Relaxed structures from a DFT study of these cases:
- trimethylaluminium adsorbed on a full inhibitor layer of bis(dimethylamino)dimethylsilane (bound by SiMe2(NMe2)2 → SiC6H17N2* + ½ H2; 1.9 per nm²) on bare Ru(0001)
- the reaction AlMe3 → C3H8Al* + H* (by C-H scission; AlMe3 = trimethylaluminium) at a full inhibitor layer of bis(dimethylamino)dimethylsilane (bound by SiMe2(NMe2)2 → SiC6H17N2* + ½ H2; 1.9 per nm²) on bare Ru(0001)
- the reaction AlMe3 → AlMe2* + Me* (AlMe3 = trimethylaluminium) at a full inhibitor layer of bis(dimethylamino)dimethylsilane (bound by SiMe2(NMe2)2 → SiC6H17N2* + ½ H2; 1.9 per nm²) on bare Ru(0001)
- trimethylaluminium adsorbed on a full inhibitor layer of bis(dimethylamino)dimethylsilane (bound by SiMe2(NMe2)2 → SiC6H17N2* + ½ H2; 1.9 per nm²), less one molecule per cell, on bare Ru(0001)
- the reaction AlMe3 → AlMe2* + Me* (AlMe3 = trimethylaluminium) at a full inhibitor layer of bis(dimethylamino)dimethylsilane (bound by SiMe2(NMe2)2 → SiC6H17N2* + ½ H2; 1.9 per nm²), less one molecule per cell, on bare Ru(0001)

They can include metastable forms and reference structures, such as a clean host or a free molecule. Learned potentials proposed many of the starting structures, and made any amorphous part.

A slab (AlC15H43N4Ru100Si2), relaxed in r2SCAN+rVV10 with the first 50 atoms held:
165
Lattice="13.485 0 0 -6.7425 11.6784 0 0 0 25" pbc="T T F"
Ru 0 1.557 6
Ru 2.697 1.557 6
Ru 5.394 1.557 6
Ru 8.091 1.557 6
Ru 10.788 1.557 6
Ru -1.349 3.893 6
Ru 1.348 3.893 6
Ru 4.045 3.893 6
Ru 6.742 3.893 6
Ru 9.439 3.893 6
Ru -2.697 6.229 6
Ru 0 6.229 6
Ru 2.697 6.229 6
Ru 5.394 6.229 6
Ru 8.091 6.229 6
Ru -4.046 8.564 6
Ru -1.349 8.564 6
Ru 1.348 8.564 6
Ru 4.045 8.564 6
Ru 6.742 8.564 6
Ru -5.394 10.9 6
Ru -2.697 10.9 6
Ru 0 10.9 6
Ru 2.697 10.9 6
Ru 5.394 10.9 6
Ru 1.348 0.779 8.126
Ru 4.045 0.779 8.126
Ru 6.742 0.779 8.126
Ru 9.439 0.779 8.126
Ru 12.136 0.779 8.126
Ru 0 3.114 8.126
Ru 2.697 3.114 8.126
Ru 5.394 3.114 8.126
Ru 8.091 3.114 8.126
Ru 10.788 3.114 8.126
Ru -1.349 5.45 8.126
Ru 1.348 5.45 8.126
Ru 4.045 5.45 8.126
Ru 6.742 5.45 8.126
Ru 9.439 5.45 8.126
Ru -2.697 7.786 8.126
Ru 0 7.786 8.126
Ru 2.697 7.786 8.126
Ru 5.394 7.786 8.126
Ru 8.091 7.786 8.126
Ru -4.046 10.121 8.126
Ru -1.349 10.121 8.126
Ru 1.348 10.121 8.126
Ru 4.045 10.121 8.126
Ru 6.742 10.121 8.126
Ru 2.693 1.556 10.248
Ru 8.085 1.559 10.246
Ru 10.8 1.558 10.247
Ru 9.443 3.887 10.248
Ru -2.696 6.22 10.222
Ru 5.399 6.219 10.249
Ru -1.352 8.571 10.24
Ru 1.347 8.566 10.242
Ru 6.745 8.575 10.242
Ru -0.007 10.895 10.242
Ru 2.697 10.897 10.245
Ru -0.009 1.563 10.278
Ru 5.387 1.557 10.25
Ru -1.342 3.878 10.251
Ru 1.344 3.889 10.253
Ru 4.058 3.895 10.258
Ru 6.732 3.905 10.275
Ru -0.001 6.229 10.256
Ru 2.704 6.223 10.252
Ru 8.087 6.231 10.263
Ru -4.041 8.575 10.256
Ru 4.044 8.567 10.251
Ru -5.394 10.903 10.253
Ru -2.693 10.899 10.272
Ru 5.398 10.909 10.254
Ru 1.364 0.793 12.282
Ru 4.022 0.802 12.283
Ru 6.772 0.768 12.268
Ru 9.402 0.765 12.263
Ru 2.694 3.082 12.273
Ru 8.1 3.12 12.273
Ru 10.742 3.137 12.337
Ru -1.355 5.486 12.275
Ru 1.341 5.489 12.277
Ru 4.009 5.46 12.335
Ru 9.446 5.477 12.279
Ru -2.697 7.741 12.283
Ru 0.013 7.766 12.287
Ru 2.665 7.808 12.291
Ru 5.386 7.823 12.276
Ru 8.118 7.81 12.279
Ru 1.38 10.114 12.284
Ru 4.035 10.085 12.282
Ru 6.725 10.108 12.283
Ru 12.114 0.748 12.39
Ru 0.016 3.13 12.402
Ru 5.4 3.089 12.387
Ru 6.764 5.502 12.386
Ru -4.064 10.13 12.407
Ru -1.297 10.115 12.411
H -4.873 10.823 14.263
Al -2.573 9.086 14.428
H -0.146 11.227 14.448
C 10.446 3.252 14.466
C 3.745 5.463 14.471
H 5.341 7.52 14.451
H 9.735 0.607 14.599
H 7.651 3.038 14.582
C -0.768 10.343 14.622
N 11.877 0.67 14.668
N 5.548 3.077 14.672
N -0.115 3.261 14.708
H -1.149 5.137 14.676
N 6.65 5.828 14.68
H 7.079 7.897 14.655
H 3.796 10.71 14.713
H 4.623 1.195 14.83
H 9.535 2.755 14.807
H 10.405 4.286 14.822
H 2.89 4.852 14.764
H 0.609 5.249 14.812
H 6.899 1.477 14.884
H 1.416 1.814 14.939
H 8.679 6.302 14.935
H 3.536 6.468 14.856
C -4.156 10.275 14.907
H 6.11 10.499 14.866
H 3.526 2.561 14.986
C 6.27 7.229 14.971
H -0.099 9.573 15.012
C 10.578 0.073 15.057
H 0.412 0.216 15.124
C 6.841 2.542 15.12
C -0.266 4.676 15.134
Si 11.872 2.394 15.183
H 1.887 3.48 15.235
Si 5.275 4.785 15.182
C 4.512 2.201 15.255
H 8.299 4.621 15.29
C 6.161 11.504 15.306
C 1.091 2.754 15.384
C 7.935 5.635 15.386
H -1.429 10.665 15.447
H -4.775 9.613 15.523
H -3.709 11.053 15.537
H -1.224 7.452 15.899
H 6.098 7.383 16.047
C -2.203 7.931 16
H 10.451 0.081 16.149
H -2.945 7.135 16.109
H 6.988 2.671 16.202
H -0.355 4.761 16.226
H 4.61 2.137 16.348
H 5.993 11.424 16.388
H 0.939 2.636 16.465
H 7.836 5.884 16.45
H -2.198 8.506 16.934
C 11.831 2.365 17.07
C 5.28 4.77 17.067
H 10.869 1.966 17.401
H 4.39 4.254 17.437
H 5.222 5.794 17.447
H -0.872 1.773 17.549
H -1.591 3.381 17.466
H 6.153 4.301 17.526

A slab (AlC15H43N4Ru100Si2), relaxed in r2SCAN+rVV10 with the first 50 atoms held:
165
Lattice="13.485 0 0 -6.7425 11.6784 0 0 0 25" pbc="T T F"
Ru 0 1.557 6
Ru 2.697 1.557 6
Ru 5.394 1.557 6
Ru 8.091 1.557 6
Ru 10.788 1.557 6
Ru -1.349 3.893 6
Ru 1.348 3.893 6
Ru 4.045 3.893 6
Ru 6.742 3.893 6
Ru 9.439 3.893 6
Ru -2.697 6.229 6
Ru 0 6.229 6
Ru 2.697 6.229 6
Ru 5.394 6.229 6
Ru 8.091 6.229 6
Ru -4.046 8.564 6
Ru -1.349 8.564 6
Ru 1.348 8.564 6
Ru 4.045 8.564 6
Ru 6.742 8.564 6
Ru -5.394 10.9 6
Ru -2.697 10.9 6
Ru 0 10.9 6
Ru 2.697 10.9 6
Ru 5.394 10.9 6
Ru 1.348 0.779 8.126
Ru 4.045 0.779 8.126
Ru 6.742 0.779 8.126
Ru 9.439 0.779 8.126
Ru 12.136 0.779 8.126
Ru 0 3.114 8.126
Ru 2.697 3.114 8.126
Ru 5.394 3.114 8.126
Ru 8.091 3.114 8.126
Ru 10.788 3.114 8.126
Ru -1.349 5.45 8.126
Ru 1.348 5.45 8.126
Ru 4.045 5.45 8.126
Ru 6.742 5.45 8.126
Ru 9.439 5.45 8.126
Ru -2.697 7.786 8.126
Ru 0 7.786 8.126
Ru 2.697 7.786 8.126
Ru 5.394 7.786 8.126
Ru 8.091 7.786 8.126
Ru -4.046 10.121 8.126
Ru -1.349 10.121 8.126
Ru 1.348 10.121 8.126
Ru 4.045 10.121 8.126
Ru 6.742 10.121 8.126
Ru 2.685 1.563 10.244
Ru 5.393 1.56 10.241
Ru 8.089 1.565 10.233
Ru 2.701 6.224 10.239
Ru 5.403 6.219 10.248
Ru -5.398 10.904 10.244
Ru -2.708 10.898 10.227
Ru 0.005 10.897 10.223
Ru 2.696 10.9 10.243
Ru 5.393 10.901 10.243
Ru -0.012 1.557 10.271
Ru 10.803 1.56 10.25
Ru -1.342 3.881 10.261
Ru 1.342 3.884 10.258
Ru 4.06 3.89 10.256
Ru 6.729 3.899 10.277
Ru 9.445 3.891 10.258
Ru -2.691 6.234 10.261
Ru -0.013 6.236 10.257
Ru 8.085 6.229 10.253
Ru -4.039 8.562 10.263
Ru -1.348 8.571 10.265
Ru 1.343 8.564 10.251
Ru 4.047 8.563 10.261
Ru 6.747 8.563 10.258
Ru 4.026 0.746 12.281
Ru 6.759 0.735 12.274
Ru 1.387 0.76 12.285
Ru 9.396 0.763 12.26
Ru 2.683 3.087 12.27
Ru 8.097 3.113 12.273
Ru 10.741 3.116 12.344
Ru -1.349 5.442 12.284
Ru 1.347 5.445 12.257
Ru 9.428 5.446 12.273
Ru 4.004 5.454 12.329
Ru 2.713 7.81 12.275
Ru 5.391 7.814 12.285
Ru 8.097 7.817 12.281
Ru -4.066 10.14 12.298
Ru 1.363 10.144 12.286
Ru 4.029 10.086 12.278
Ru 6.759 10.097 12.284
Ru -1.353 10.217 12.275
Ru 12.12 0.723 12.377
Ru 0.017 3.108 12.405
Ru 5.394 3.066 12.374
Ru 6.755 5.48 12.403
Ru -2.712 7.77 12.427
Ru 0.049 7.789 12.4
Al -1.308 8.828 14.335
H 1.385 7.149 14.415
C 10.426 3.076 14.473
C 3.682 5.38 14.451
H -3.171 6.354 14.503
N 5.457 2.948 14.641
H -1.21 5.009 14.643
H 5.331 7.427 14.553
H 9.855 0.368 14.738
N 11.988 0.541 14.65
H 7.565 2.789 14.672
N -0.14 3.171 14.743
H 2.799 4.79 14.711
N 6.577 5.691 14.718
C -2.864 7.383 14.696
C 0.558 7.814 14.684
H 3.992 10.513 14.686
H 0.578 0.089 14.831
H 4.482 1.081 14.761
H 6.7 1.263 14.831
H 3.407 2.481 14.791
H 9.525 2.529 14.767
H 0.544 5.153 14.846
H 7.067 7.742 14.777
H 10.336 4.081 14.899
H 3.515 6.376 14.879
H 6.241 10.384 14.854
H 1.427 1.776 15.016
C 4.358 2.102 15.149
C 6.696 2.319 15.129
H 8.24 4.441 15.144
C -0.335 4.579 15.144
C 6.24 7.089 15.073
H -3.697 7.934 15.137
H 1.019 8.711 15.11
C 4.009 11.534 15.097
Si 11.875 2.25 15.187
Si 5.186 4.65 15.169
H 8.544 6.167 15.239
C 6.359 11.419 15.202
H 1.832 3.45 15.373
C 1.055 2.695 15.461
C 7.819 5.388 15.456
H -2.115 7.25 15.499
H 0.038 7.28 15.495
C -1.445 9.879 16.005
H -0.697 10.677 16.021
H -2.43 10.353 16.067
H 4.363 2.054 16.248
H 6.776 2.376 16.224
H -0.465 4.679 16.232
H 6.075 7.2 16.155
H 3.977 11.462 16.194
H 6.349 11.423 16.301
H 0.858 2.546 16.531
H 7.645 5.377 16.541
H -1.307 9.274 16.909
C 11.792 2.2 17.074
C 5.121 4.595 17.055
H 10.801 1.85 17.373
H 4.176 4.145 17.369
H -1.583 3.205 17.49
H 5.928 4.038 17.535
H 5.131 5.609 17.464
H 12.529 1.559 17.563

A slab (AlC15H43N4Ru100Si2), relaxed in r2SCAN+rVV10 with the first 50 atoms held:
165
Lattice="13.485 0 0 -6.7425 11.6784 0 0 0 25" pbc="T T F"
Ru 0 1.557 6
Ru 2.697 1.557 6
Ru 5.394 1.557 6
Ru 8.091 1.557 6
Ru 10.788 1.557 6
Ru -1.349 3.893 6
Ru 1.348 3.893 6
Ru 4.045 3.893 6
Ru 6.742 3.893 6
Ru 9.439 3.893 6
Ru -2.697 6.229 6
Ru 0 6.229 6
Ru 2.697 6.229 6
Ru 5.394 6.229 6
Ru 8.091 6.229 6
Ru -4.046 8.564 6
Ru -1.349 8.564 6
Ru 1.348 8.564 6
Ru 4.045 8.564 6
Ru 6.742 8.564 6
Ru -5.394 10.9 6
Ru -2.697 10.9 6
Ru 0 10.9 6
Ru 2.697 10.9 6
Ru 5.394 10.9 6
Ru 1.348 0.779 8.126
Ru 4.045 0.779 8.126
Ru 6.742 0.779 8.126
Ru 9.439 0.779 8.126
Ru 12.136 0.779 8.126
Ru 0 3.114 8.126
Ru 2.697 3.114 8.126
Ru 5.394 3.114 8.126
Ru 8.091 3.114 8.126
Ru 10.788 3.114 8.126
Ru -1.349 5.45 8.126
Ru 1.348 5.45 8.126
Ru 4.045 5.45 8.126
Ru 6.742 5.45 8.126
Ru 9.439 5.45 8.126
Ru -2.697 7.786 8.126
Ru 0 7.786 8.126
Ru 2.697 7.786 8.126
Ru 5.394 7.786 8.126
Ru 8.091 7.786 8.126
Ru -4.046 10.121 8.126
Ru -1.349 10.121 8.126
Ru 1.348 10.121 8.126
Ru 4.045 10.121 8.126
Ru 6.742 10.121 8.126
Ru 5.393 1.561 10.246
Ru 8.087 1.557 10.237
Ru 9.44 3.887 10.249
Ru -2.692 6.209 10.22
Ru 5.4 6.216 10.249
Ru -4.051 8.577 10.223
Ru 1.343 8.564 10.224
Ru 4.049 8.565 10.247
Ru 6.739 8.567 10.244
Ru -5.394 10.906 10.244
Ru 2.692 10.901 10.243
Ru 5.395 10.908 10.247
Ru -0.009 1.561 10.269
Ru 2.694 1.561 10.255
Ru 10.801 1.56 10.253
Ru -1.343 3.881 10.257
Ru 1.347 3.888 10.255
Ru 4.058 3.893 10.265
Ru 6.729 3.904 10.275
Ru -0.007 6.24 10.264
Ru 2.705 6.221 10.259
Ru 8.087 6.225 10.251
Ru -1.344 8.566 10.269
Ru -2.696 10.902 10.258
Ru 0 10.894 10.269
Ru 1.387 0.765 12.283
Ru 4.009 0.785 12.284
Ru 6.78 0.776 12.27
Ru 9.407 0.766 12.262
Ru 2.692 3.097 12.282
Ru 8.101 3.111 12.267
Ru 10.745 3.119 12.345
Ru -1.361 5.48 12.282
Ru 1.347 5.454 12.271
Ru 9.452 5.468 12.275
Ru -2.763 7.752 12.269
Ru 2.684 7.802 12.309
Ru 5.386 7.821 12.268
Ru 8.125 7.83 12.272
Ru -4.068 10.126 12.303
Ru 1.363 10.127 12.338
Ru 4.069 10.104 12.268
Ru 6.756 10.095 12.28
Ru 12.129 0.737 12.377
Ru 0.017 3.13 12.389
Ru 5.404 3.086 12.393
Ru 4.02 5.462 12.359
Ru 6.774 5.498 12.384
Ru 0.03 7.775 12.4
Ru -1.365 10.15 12.389
C 1.443 8.578 14.029
H -1.079 11.279 14.287
H 2.39 8.121 14.401
Al -1.869 8.467 14.387
H 1.434 9.63 14.411
C 10.491 3.102 14.487
C 3.873 5.511 14.515
H 5.568 7.566 14.523
H 7.687 2.855 14.552
H -1.207 5.079 14.629
H 0.629 8.041 14.565
N 12.059 0.588 14.651
N 5.59 3.062 14.683
N -0.091 3.256 14.684
N 6.774 5.795 14.667
H 7.318 7.837 14.705
H 4.072 10.56 14.695
H 0.653 0.147 14.821
H 9.929 0.416 14.762
H 4.455 1.29 14.844
H 9.599 2.563 14.816
H 0.549 5.268 14.764
H 6.327 10.435 14.847
H 6.817 1.359 14.865
H 10.409 4.122 14.875
H 2.982 4.996 14.88
H 8.841 6.142 14.854
H 3.782 6.54 14.88
C -1.345 10.381 14.868
H 1.47 1.853 14.99
H 1.928 3.546 15.016
C 6.48 7.203 15.019
C 6.846 2.427 15.103
H 3.554 2.768 15.14
C -0.305 4.663 15.092
C 4.086 11.579 15.111
Si 11.96 2.304 15.181
H 8.361 4.474 15.173
Si 5.392 4.78 15.194
C 6.437 11.471 15.195
C 4.504 2.278 15.308
C 1.161 2.839 15.328
C 8.072 5.507 15.312
H -0.498 10.198 15.539
H -2.228 10.66 15.455
H -2.435 6.599 16.117
H 6.347 7.321 16.105
H 7.026 2.541 16.183
H -0.398 4.758 16.183
C -1.951 7.578 16.156
H 4.067 11.503 16.208
H 6.432 11.474 16.294
H 4.675 2.156 16.386
H 1.085 2.865 16.424
H 8.031 5.732 16.387
H -0.95 7.436 16.582
H -2.508 8.198 16.866
C 11.952 2.266 17.068
C 5.445 4.755 17.08
H 11 1.853 17.415
H -0.733 1.684 17.53
H -1.475 3.282 17.466
H 6.313 4.247 17.506
H 4.55 4.266 17.472
H 5.439 5.775 17.472

A slab (AlC15H43N4Ru100Si2), relaxed in r2SCAN+rVV10 with the first 50 atoms held:
165
Lattice="13.485 0 0 -6.7425 11.6784 0 0 0 25" pbc="T T F"
Ru 0 1.557 6
Ru 2.697 1.557 6
Ru 5.394 1.557 6
Ru 8.091 1.557 6
Ru 10.788 1.557 6
Ru -1.349 3.893 6
Ru 1.348 3.893 6
Ru 4.045 3.893 6
Ru 6.742 3.893 6
Ru 9.439 3.893 6
Ru -2.697 6.229 6
Ru 0 6.229 6
Ru 2.697 6.229 6
Ru 5.394 6.229 6
Ru 8.091 6.229 6
Ru -4.046 8.564 6
Ru -1.349 8.564 6
Ru 1.348 8.564 6
Ru 4.045 8.564 6
Ru 6.742 8.564 6
Ru -5.394 10.9 6
Ru -2.697 10.9 6
Ru 0 10.9 6
Ru 2.697 10.9 6
Ru 5.394 10.9 6
Ru 1.348 0.779 8.126
Ru 4.045 0.779 8.126
Ru 6.742 0.779 8.126
Ru 9.439 0.779 8.126
Ru 12.136 0.779 8.126
Ru 0 3.114 8.126
Ru 2.697 3.114 8.126
Ru 5.394 3.114 8.126
Ru 8.091 3.114 8.126
Ru 10.788 3.114 8.126
Ru -1.349 5.45 8.126
Ru 1.348 5.45 8.126
Ru 4.045 5.45 8.126
Ru 6.742 5.45 8.126
Ru 9.439 5.45 8.126
Ru -2.697 7.786 8.126
Ru 0 7.786 8.126
Ru 2.697 7.786 8.126
Ru 5.394 7.786 8.126
Ru 8.091 7.786 8.126
Ru -4.046 10.121 8.126
Ru -1.349 10.121 8.126
Ru 1.348 10.121 8.126
Ru 4.045 10.121 8.126
Ru 6.742 10.121 8.126
Ru 5.394 1.559 10.249
Ru 8.086 1.559 10.241
Ru -2.695 6.22 10.227
Ru 5.401 6.218 10.247
Ru -4.037 8.569 10.243
Ru 1.349 8.563 10.224
Ru 6.742 8.569 10.246
Ru -5.402 10.91 10.212
Ru 2.693 10.901 10.244
Ru 5.39 10.906 10.246
Ru -0.013 1.565 10.269
Ru 2.691 1.56 10.255
Ru 10.801 1.561 10.254
Ru -1.343 3.881 10.253
Ru 1.346 3.888 10.257
Ru 4.058 3.893 10.26
Ru 6.733 3.904 10.275
Ru 9.442 3.889 10.251
Ru -0.004 6.23 10.258
Ru 2.707 6.22 10.254
Ru 8.088 6.223 10.257
Ru -1.351 8.571 10.257
Ru 4.048 8.564 10.252
Ru -2.694 10.902 10.258
Ru -0.003 10.897 10.269
Ru 1.386 0.771 12.28
Ru 4.016 0.778 12.291
Ru 6.775 0.779 12.276
Ru 9.404 0.762 12.264
Ru 2.688 3.095 12.278
Ru 8.103 3.113 12.271
Ru 10.744 3.116 12.34
Ru 1.348 5.449 12.269
Ru -1.361 5.483 12.281
Ru 4.018 5.466 12.349
Ru 9.451 5.478 12.281
Ru -2.705 7.748 12.305
Ru 0.013 7.782 12.331
Ru 2.677 7.799 12.312
Ru 5.39 7.821 12.271
Ru 8.131 7.826 12.282
Ru -4.094 10.149 12.305
Ru 1.374 10.114 12.33
Ru 4.064 10.105 12.274
Ru 6.756 10.096 12.273
Ru 12.128 0.735 12.373
Ru 0.012 3.132 12.4
Ru 5.406 3.088 12.381
Ru 6.771 5.494 12.381
Ru -1.365 10.147 12.419
C 1.38 8.537 14.024
Al -2.903 9.244 14.34
H 0.464 8.037 14.424
H 1.393 9.567 14.444
H -0.311 10.898 14.444
C 10.43 3.033 14.468
C 3.84 5.521 14.498
H 5.548 7.545 14.533
H 2.246 8.012 14.475
N 12.085 0.572 14.65
H -1.331 5.067 14.604
H 7.612 2.787 14.679
N 5.517 3.054 14.667
N -0.156 3.28 14.724
N 6.746 5.769 14.668
H 7.301 7.808 14.674
H 4.173 10.491 14.687
H 0.7 0.224 14.77
H 9.967 0.305 14.797
H 4.381 1.285 14.771
H 9.551 2.449 14.758
H 2.939 5.008 14.838
H 0.417 5.309 14.789
C -1.177 10.346 14.82
H 6.438 10.466 14.827
H 6.676 1.313 14.872
H 3.446 2.768 14.882
H 10.302 4.038 14.878
H 8.816 6.089 14.87
H 3.751 6.548 14.866
C 6.468 7.181 15.013
H 1.452 1.947 15.076
C -0.429 4.686 15.102
C 4.151 11.504 15.121
C 4.369 2.295 15.197
Si 11.914 2.281 15.184
C 6.724 2.37 15.152
H 1.825 3.66 15.223
H 8.312 4.423 15.16
Si 5.345 4.771 15.187
C 6.508 11.508 15.169
C 8.036 5.457 15.315
C 1.075 2.901 15.434
H -1.748 11.052 15.431
H -0.779 9.563 15.475
H 6.362 7.312 16.101
H 6.821 2.439 16.246
H -0.558 4.794 16.189
H -4.505 8.351 16.191
C -3.539 8.858 16.173
H 4.157 11.408 16.216
H 4.405 2.219 16.294
H 6.532 11.514 16.268
H 7.993 5.665 16.393
H 0.924 2.867 16.522
H -2.823 8.222 16.706
H -3.639 9.783 16.754
C 11.862 2.231 17.07
C 5.383 4.75 17.073
H 10.907 1.804 17.389
H -0.828 1.655 17.547
H -1.587 3.244 17.479
H 4.495 4.243 17.459
H 6.259 4.266 17.51
H 5.348 5.772 17.456

A slab (C12H34N4Ru100Si2), relaxed in r2SCAN+rVV10 with the first 50 atoms held:
152
Lattice="13.485 0 0 -6.7425 11.6784 0 0 0 25" pbc="T T F"
Ru 0 1.557 6
Ru 2.697 1.557 6
Ru 5.394 1.557 6
Ru 8.091 1.557 6
Ru 10.788 1.557 6
Ru -1.349 3.893 6
Ru 1.348 3.893 6
Ru 4.045 3.893 6
Ru 6.742 3.893 6
Ru 9.439 3.893 6
Ru -2.697 6.229 6
Ru 0 6.229 6
Ru 2.697 6.229 6
Ru 5.394 6.229 6
Ru 8.091 6.229 6
Ru -4.046 8.564 6
Ru -1.349 8.564 6
Ru 1.348 8.564 6
Ru 4.045 8.564 6
Ru 6.742 8.564 6
Ru -5.394 10.9 6
Ru -2.697 10.9 6
Ru 0 10.9 6
Ru 2.697 10.9 6
Ru 5.394 10.9 6
Ru 1.348 0.779 8.126
Ru 4.045 0.779 8.126
Ru 6.742 0.779 8.126
Ru 9.439 0.779 8.126
Ru 12.136 0.779 8.126
Ru 0 3.114 8.126
Ru 2.697 3.114 8.126
Ru 5.394 3.114 8.126
Ru 8.091 3.114 8.126
Ru 10.788 3.114 8.126
Ru -1.349 5.45 8.126
Ru 1.348 5.45 8.126
Ru 4.045 5.45 8.126
Ru 6.742 5.45 8.126
Ru 9.439 5.45 8.126
Ru -2.697 7.786 8.126
Ru 0 7.786 8.126
Ru 2.697 7.786 8.126
Ru 5.394 7.786 8.126
Ru 8.091 7.786 8.126
Ru -4.046 10.121 8.126
Ru -1.349 10.121 8.126
Ru 1.348 10.121 8.126
Ru 4.045 10.121 8.126
Ru 6.742 10.121 8.126
Ru 2.691 1.557 10.249
Ru 8.086 1.557 10.238
Ru 9.446 3.892 10.249
Ru -4.043 8.566 10.249
Ru -1.349 8.569 10.24
Ru 1.346 8.564 10.249
Ru 6.746 8.568 10.247
Ru -5.395 10.904 10.24
Ru 2.695 10.899 10.244
Ru 5.393 10.905 10.247
Ru -0.01 1.561 10.273
Ru 5.394 1.56 10.252
Ru 10.801 1.56 10.252
Ru -1.342 3.884 10.254
Ru 1.343 3.887 10.257
Ru 4.056 3.89 10.259
Ru 6.731 3.901 10.275
Ru -2.697 6.229 10.256
Ru -0.003 6.231 10.254
Ru 2.702 6.223 10.255
Ru 5.399 6.221 10.251
Ru 8.088 6.228 10.257
Ru 4.042 8.567 10.254
Ru -2.694 10.902 10.253
Ru -0.004 10.898 10.252
Ru 6.757 0.737 12.287
Ru 1.389 0.767 12.287
Ru 4.033 0.75 12.293
Ru 9.401 0.756 12.267
Ru 2.682 3.091 12.276
Ru 8.102 3.114 12.269
Ru 10.742 3.115 12.342
Ru -1.361 5.487 12.292
Ru 1.342 5.482 12.277
Ru 4.015 5.46 12.342
Ru 9.449 5.478 12.287
Ru -2.691 7.793 12.304
Ru -0.001 7.793 12.299
Ru 2.663 7.804 12.295
Ru 5.385 7.823 12.275
Ru 8.135 7.823 12.283
Ru -4.048 10.13 12.302
Ru -1.349 10.118 12.304
Ru 1.344 10.119 12.305
Ru 4.027 10.088 12.286
Ru 6.761 10.1 12.281
Ru 12.129 0.731 12.379
Ru 0.013 3.129 12.407
Ru 5.4 3.084 12.381
Ru 6.768 5.49 12.384
C 10.423 3.029 14.469
C 3.816 5.509 14.486
H 5.539 7.533 14.528
N 12.077 0.568 14.643
H 7.597 2.75 14.647
N 5.499 3.027 14.65
H -1.339 5.062 14.597
N -0.161 3.279 14.716
N 6.727 5.75 14.662
H 7.296 7.784 14.702
H 4.152 10.49 14.696
H 0.689 0.214 14.777
H 9.956 0.307 14.792
H 4.413 1.226 14.809
H 6.652 1.279 14.849
H 9.546 2.444 14.764
H 3.43 2.69 14.848
H 2.919 4.982 14.816
H 0.404 5.315 14.805
H 3.701 6.536 14.848
H 6.421 10.457 14.823
H 10.294 4.034 14.88
H 8.795 6.058 14.891
C 6.451 7.16 15.018
H 1.434 1.938 15.093
C 6.709 2.339 15.127
C -0.439 4.684 15.101
C 4.139 11.506 15.119
C 4.362 2.254 15.191
Si 11.911 2.277 15.178
H 1.823 3.65 15.221
H 8.279 4.394 15.172
Si 5.321 4.75 15.171
C 6.494 11.498 15.168
C 8.007 5.429 15.326
C 1.065 2.901 15.437
H 6.323 7.279 16.104
H 6.814 2.41 16.219
H -0.585 4.784 16.186
H 4.143 11.419 16.214
H 4.386 2.221 16.289
H 6.51 11.5 16.267
H 7.95 5.634 16.404
H 0.908 2.881 16.524
C 11.868 2.222 17.065
C 5.356 4.719 17.056
H 10.914 1.8 17.388
H 4.459 4.227 17.44
H 5.337 5.74 17.444
H -0.823 1.638 17.534
H -1.57 3.232 17.479
H 6.223 4.218 17.494
